Relaxed point defects in ZnSnN2 (I-42d)

Each is one defect in a periodic cell, named by the atoms that it adds and removes. Nearby atoms may have rearranged, and its site needn't be the most stable one. Unless it was free, the lattice is the bulk crystal's, which may come from another functional.

Sn in place of one N atom (N31Sn17Zn16, charge -1), loosely relaxed in r2SCAN+rVV10:
64
Lattice="-9.461 0 0 0 -9.461 0 -4.7305 -4.7305 9.5555" pbc="T T T"
Sn -2.345 -7.093 0.042
Zn -9.452 -4.751 0.031
Sn -7.093 -2.372 0.006
Zn -4.726 -0.009 0.002
Sn -8.742 -8.259 1.192
N -3.557 -8.292 1.208
N -5.799 -5.856 1.219
N -8.284 -3.562 1.208
N -3.658 -3.547 1.208
N -5.814 -1.262 1.193
N -1.265 -1.331 1.171
N -1.261 -5.804 1.25
Sn -2.347 -9.495 2.374
Zn -4.725 -7.113 2.412
Sn -7.094 -4.761 2.402
Sn -2.465 -4.657 2.43
Zn -9.458 -2.38 2.385
Zn -4.735 -2.401 2.436
Sn -6.988 -9.586 2.478
Zn -9.74 -6.808 2.789
N -3.522 -10.706 3.581
N -5.846 -8.294 3.641
N -3.571 -5.919 3.624
N -5.912 -3.563 3.616
N -10.681 -3.499 3.599
N -8.255 -10.78 3.662
N -10.78 -8.304 3.727
N -8.275 -5.831 3.72
Zn -11.828 -11.822 4.829
Sn -9.442 -9.494 4.752
Sn -4.673 -9.514 4.789
Zn -7.096 -7.133 4.76
Zn -2.431 -7.064 4.842
Sn -4.75 -4.744 4.838
Sn -9.498 -4.632 4.839
Zn -7.051 -2.412 4.829
N -10.629 -10.652 5.984
N -5.902 -10.661 5.981
N -8.262 -8.303 5.962
N -3.521 -8.31 5.963
N -5.948 -5.96 5.991
N -10.679 -5.888 5.976
N -3.533 -3.555 6.012
N -8.24 -3.537 5.998
Zn -7.092 -9.495 7.144
Zn -11.785 -9.432 7.122
Sn -4.769 -7.215 7.129
Sn -9.479 -7.105 7.128
Zn -7.154 -4.782 7.127
Sn -9.388 -11.792 7.168
Sn -4.712 -11.818 7.214
Zn -11.829 -4.721 7.212
N -10.553 -13.019 8.312
N -6.035 -13.015 8.253
N -12.985 -10.522 8.292
N -10.637 -8.291 8.348
N -13.012 -6.022 8.256
N -8.303 -5.927 8.342
N -8.249 -10.606 8.393
N -5.94 -8.354 8.375
Zn -5.002 -5.06 9.218
Sn -11.687 -11.711 9.463
Zn -9.456 -9.44 9.533
Sn -7.194 -7.192 9.53

Sn in place of one N atom (N31Sn17Zn16, charge +2, atomic moments summing to 0.8 μB), loosely relaxed in r2SCAN+rVV10:
64
Lattice="-9.461 0 0 0 -9.461 0 -4.7305 -4.7305 9.5555" pbc="T T T"
Sn -2.383 -7.065 0.02
Zn -9.44 -4.718 0.007
Sn -7.069 -2.372 0.005
Sn -8.808 -8.279 1.219
N -3.559 -8.278 1.193
N -5.832 -5.879 1.212
N -1.217 -5.829 1.221
N -8.277 -3.552 1.191
N -3.619 -3.53 1.187
N -5.817 -1.234 1.188
N -1.179 -1.237 1.162
Sn -2.394 -9.499 2.367
Zn -4.711 -7.105 2.406
Sn -7.082 -4.722 2.395
Sn -2.438 -4.636 2.416
Zn -9.422 -2.382 2.391
Zn -4.726 -2.393 2.428
Sn -6.949 -9.621 2.527
Zn -9.881 -6.705 2.829
N -3.518 -10.701 3.587
N -10.665 -8.324 3.619
N -5.84 -8.273 3.628
N -8.276 -5.916 3.617
N -3.535 -5.923 3.59
N -5.893 -3.562 3.606
N -10.642 -3.498 3.581
N -8.235 -10.794 3.668
Zn -11.805 -11.826 4.812
Sn -9.398 -9.515 4.78
Sn -4.661 -9.487 4.793
Zn -7.071 -7.126 4.778
Zn -2.38 -7.053 4.804
Sn -4.719 -4.747 4.812
Sn -9.459 -4.647 4.815
Zn -7.02 -2.414 4.833
N -3.462 -8.272 5.941
N -10.626 -10.653 5.974
N -5.9 -10.631 5.972
N -8.245 -8.283 5.959
N -10.647 -5.891 5.956
N -5.917 -5.944 5.987
N -8.216 -3.557 5.995
N -3.513 -3.553 5.989
Zn -7.076 -9.464 7.139
Zn -11.749 -9.414 7.107
Sn -4.713 -7.178 7.124
Sn -9.451 -7.093 7.134
Zn -7.128 -4.78 7.12
Sn -9.39 -11.805 7.151
Sn -4.693 -11.796 7.155
Zn -11.804 -4.717 7.162
N -10.585 -13.019 8.328
N -5.977 -12.976 8.288
N -12.993 -10.5 8.267
N -10.623 -8.279 8.346
N -12.999 -5.918 8.331
N -8.277 -5.901 8.35
N -8.256 -10.593 8.365
N -5.901 -8.323 8.356
Zn -5.128 -5.082 9.096
Sn -11.68 -11.637 9.385
Zn -9.444 -9.43 9.521
Sn -7.151 -7.169 9.514
Zn -9.45 -4.733 9.55

Sn in place of one N atom (N31Sn17Zn16, charge +4, atomic moments summing to 0.7 μB), loosely relaxed in r2SCAN+rVV10:
64
Lattice="-9.461 0 0 0 -9.461 0 -4.7305 -4.7305 9.5555" pbc="T T T"
Sn -2.412 -7.047 0.007
Zn -9.45 -4.706 0.009
N -3.602 -8.255 1.177
N -5.896 -5.913 1.231
N -1.219 -5.836 1.183
N -8.287 -3.545 1.197
N -3.552 -3.495 1.158
N -5.798 -1.246 1.156
N -1.082 -1.079 1.166
Sn -9.135 -8.79 1.528
Sn -2.501 -9.487 2.361
Zn -4.725 -7.083 2.407
Sn -7.079 -4.689 2.415
Sn -2.42 -4.645 2.4
Zn -9.429 -2.421 2.405
Zn -4.691 -2.428 2.406
Sn -6.797 -9.709 2.599
Zn -9.737 -6.569 2.703
N -10.421 -8.387 3.331
N -3.539 -10.702 3.598
N -5.836 -8.253 3.644
N -3.53 -5.923 3.574
N -10.648 -3.496 3.579
N -5.881 -3.525 3.609
N -8.237 -10.774 3.652
N -8.243 -5.863 3.66
Zn -11.811 -11.837 4.807
Sn -9.395 -9.516 4.822
Sn -4.652 -9.479 4.827
Zn -7.085 -7.106 4.796
Zn -11.842 -6.982 4.815
Sn -4.714 -4.735 4.803
Sn -9.463 -4.631 4.831
Zn -7.024 -2.421 4.872
N -3.395 -8.294 5.922
N -10.657 -10.648 5.97
N -5.913 -10.603 5.982
N -8.247 -8.274 5.971
N -10.631 -5.899 5.954
N -5.904 -5.933 5.986
N -8.264 -3.51 6.022
N -3.519 -3.544 5.991
Sn -4.705 -11.78 7.144
Sn -4.691 -7.202 7.08
Zn -7.152 -4.76 7.089
Zn -11.801 -4.72 7.14
Sn -9.459 -11.795 7.203
Zn -11.753 -9.45 7.165
Zn -7.097 -9.457 7.167
Sn -9.454 -7.097 7.159
N -6.012 -12.922 8.266
N -5.877 -8.312 8.343
N -12.967 -5.962 8.275
N -8.26 -5.883 8.346
N -10.666 -13.032 8.384
N -13.01 -10.57 8.352
N -8.297 -10.575 8.377
N -10.628 -8.29 8.364
Zn -5.033 -4.976 8.818
Sn -11.783 -11.724 9.497
Sn -7.078 -7.11 9.49
Zn -9.448 -4.731 9.518
Zn -9.46 -9.424 9.55
Sn -11.814 -7.117 9.554

Sn in place of one Zn atom (N32Sn17Zn15, charge +2), loosely relaxed in r2SCAN+rVV10:
64
Lattice="-9.461 0 0 0 -9.461 0 -4.7305 -4.7305 9.5555" pbc="T T T"
Sn -2.415 -7.045 0.018
Zn -9.462 -4.732 0.009
Zn -4.731 -4.731 -0.001
Sn -7.052 -2.415 0.019
N -8.274 -8.273 1.194
N -3.577 -8.279 1.182
N -5.89 -5.907 1.207
N -1.165 -5.915 1.196
N -3.576 -3.554 1.207
N -8.301 -3.548 1.195
N -5.887 -1.182 1.185
N -1.191 -1.191 1.197
Sn -7.053 -9.487 2.422
Sn -2.414 -9.436 2.423
Zn -9.485 -7.062 2.425
Zn -4.728 -7.088 2.394
Sn -7.098 -4.731 2.401
Sn -2.368 -4.732 2.402
Zn -9.441 -2.397 2.422
Zn -4.735 -2.375 2.396
N -8.283 -10.66 3.577
N -3.556 -10.675 3.585
N -10.643 -8.262 3.573
N -5.909 -8.248 3.582
N -8.278 -5.938 3.585
N -3.548 -5.937 3.587
N -10.647 -3.523 3.582
N -5.919 -3.525 3.585
Sn -9.463 -9.461 4.777
Sn -4.733 -9.46 4.774
Zn -7.101 -7.096 4.777
Zn -2.364 -7.093 4.773
Sn -9.463 -4.731 4.773
Sn -4.733 -4.731 4.769
Zn -11.824 -2.367 4.777
Zn -7.1 -2.37 4.773
N -10.67 -10.642 5.964
N -5.949 -10.632 5.964
N -8.258 -8.277 5.965
N -3.518 -8.288 5.966
N -10.671 -5.911 5.966
N -5.932 -5.908 5.974
N -3.537 -3.552 5.975
N -8.259 -3.548 5.967
Sn -9.466 -11.826 7.147
Sn -4.71 -11.778 7.123
Sn -9.463 -7.094 7.146
Sn -4.758 -7.144 7.123
Zn -7.132 -4.753 7.124
Zn -11.797 -4.709 7.125
Zn -11.817 -9.463 7.155
Zn -7.107 -9.457 7.155
N -8.292 -10.615 8.343
N -10.635 -8.304 8.346
N -10.647 -13.031 8.355
N -5.924 -12.999 8.354
N -13.016 -10.615 8.364
N -5.911 -8.306 8.368
N -13.006 -5.922 8.354
N -8.282 -5.891 8.354
Sn -11.781 -11.78 9.528
Sn -7.147 -7.141 9.529
Zn -9.462 -4.73 9.541
Sn -4.734 -4.731 9.55

Zn in place of one Sn atom (N64Sn31Zn33, charge -2), relaxed in r2SCAN+rVV10:
128
Lattice="9.461 9.461 0 -9.461 9.461 0 0 9.461 9.5555" pbc="T T T"
Zn -4.73 4.731 0
Zn 4.731 4.729 0
Sn -7.09 7.105 0.017
Zn -4.735 9.458 0.008
Zn 4.736 9.462 0.008
Sn -7.097 11.809 0.015
Sn 7.09 11.816 0.016
Sn -2.365 16.569 0.014
Zn 0 18.922 0.009
N -1.158 3.552 1.186
N -3.562 5.918 1.195
N 1.163 5.914 1.197
N -5.904 8.298 1.205
N -1.165 8.278 1.194
N 3.56 8.271 1.187
N -8.301 10.643 1.2
N 1.166 10.645 1.198
N 5.902 10.626 1.206
N -3.561 10.651 1.191
N -5.893 13.012 1.192
N -1.163 13.008 1.192
N 3.563 13.007 1.193
N -3.568 15.37 1.195
N 1.157 15.372 1.191
N -1.164 17.741 1.194
Sn 2.363 4.729 2.391
Zn -4.739 7.102 2.385
Zn -0.003 7.092 2.389
Zn 4.734 7.1 2.388
Sn -2.372 9.459 2.384
Sn 2.372 9.46 2.384
Zn -4.735 11.82 2.389
Zn 0.003 11.83 2.389
Zn 4.738 11.821 2.385
Sn -2.363 14.189 2.39
Sn 2.364 14.199 2.388
Sn 7.097 14.183 2.387
Zn 0.019 16.593 2.429
Sn -2.302 18.946 2.448
Zn -0.022 21.251 2.429
Sn 2.298 18.894 2.452
N -1.182 5.928 3.587
N -3.548 8.262 3.586
N 1.183 8.262 3.582
N -5.913 10.667 3.571
N -1.183 10.66 3.582
N 3.548 10.66 3.586
N -8.273 12.997 3.581
N -3.55 12.988 3.582
N 1.182 12.994 3.587
N 5.913 12.99 3.587
N -5.911 15.394 3.582
N -1.188 15.385 3.579
N 3.547 15.394 3.588
N -3.549 17.715 3.569
N 1.148 17.711 3.615
N -1.153 20.13 3.61
Sn 0 9.46 4.778
Zn -2.366 11.827 4.779
Zn 2.367 11.828 4.777
Sn -4.73 14.191 4.783
Sn 0.004 14.211 4.784
Sn 4.73 14.19 4.773
Zn -7.094 16.555 4.779
Zn -2.324 16.601 4.794
Zn 2.322 16.597 4.762
Zn 7.094 16.555 4.777
Sn -4.71 18.916 4.772
Zn -0.001 18.923 4.778
Sn 4.71 18.925 4.773
Zn -2.321 21.247 4.76
Zn 2.326 21.243 4.797
Sn -0.004 23.632 4.784
N -1.207 17.77 5.944
N 1.211 20.071 5.943
N -1.2 8.278 5.976
N -3.533 10.643 5.968
N 1.199 10.644 5.972
N -5.931 13.01 5.971
N -1.199 13.009 5.972
N 3.528 13.011 5.975
N -8.262 15.375 5.968
N -3.528 15.376 5.966
N 1.207 15.373 5.985
N 5.934 15.372 5.972
N -5.928 17.74 5.971
N 3.537 17.735 5.98
N -3.535 20.11 5.973
N -1.206 22.471 5.987
Sn -0.025 16.621 7.107
Zn -2.329 18.901 7.126
Zn 2.33 18.942 7.128
Sn 0.027 21.221 7.106
Zn -2.369 9.464 7.167
Sn 0 11.831 7.172
Zn -2.36 14.2 7.17
Zn 2.361 14.194 7.168
Sn -4.722 16.557 7.168
Sn 4.732 16.557 7.166
Zn -7.093 18.919 7.167
Sn -4.731 21.282 7.165
Sn 4.723 21.285 7.169
Zn -2.361 23.648 7.168
Zn 2.36 23.645 7.171
Sn 0.001 26.01 7.172
N -1.183 10.627 8.36
N -3.544 13.024 8.362
N 1.19 13.021 8.367
N -5.916 15.36 8.362
N -1.163 15.364 8.35
N 3.552 15.354 8.363
N -8.278 17.757 8.36
N -3.549 17.765 8.366
N 1.183 17.76 8.36
N 5.914 17.758 8.361
N -5.914 20.084 8.361
N -1.18 20.084 8.359
N 3.552 20.08 8.369
N -3.551 22.489 8.362
N 1.165 22.48 8.351
N -1.19 24.822 8.367
Zn -0.001 14.196 9.547
Sn -2.355 16.55 9.539
Sn 2.351 16.556 9.542
Zn 0.001 18.922 9.547
Sn -2.351 21.285 9.542
Sn 2.356 21.292 9.541
Zn 0.003 23.647 9.548
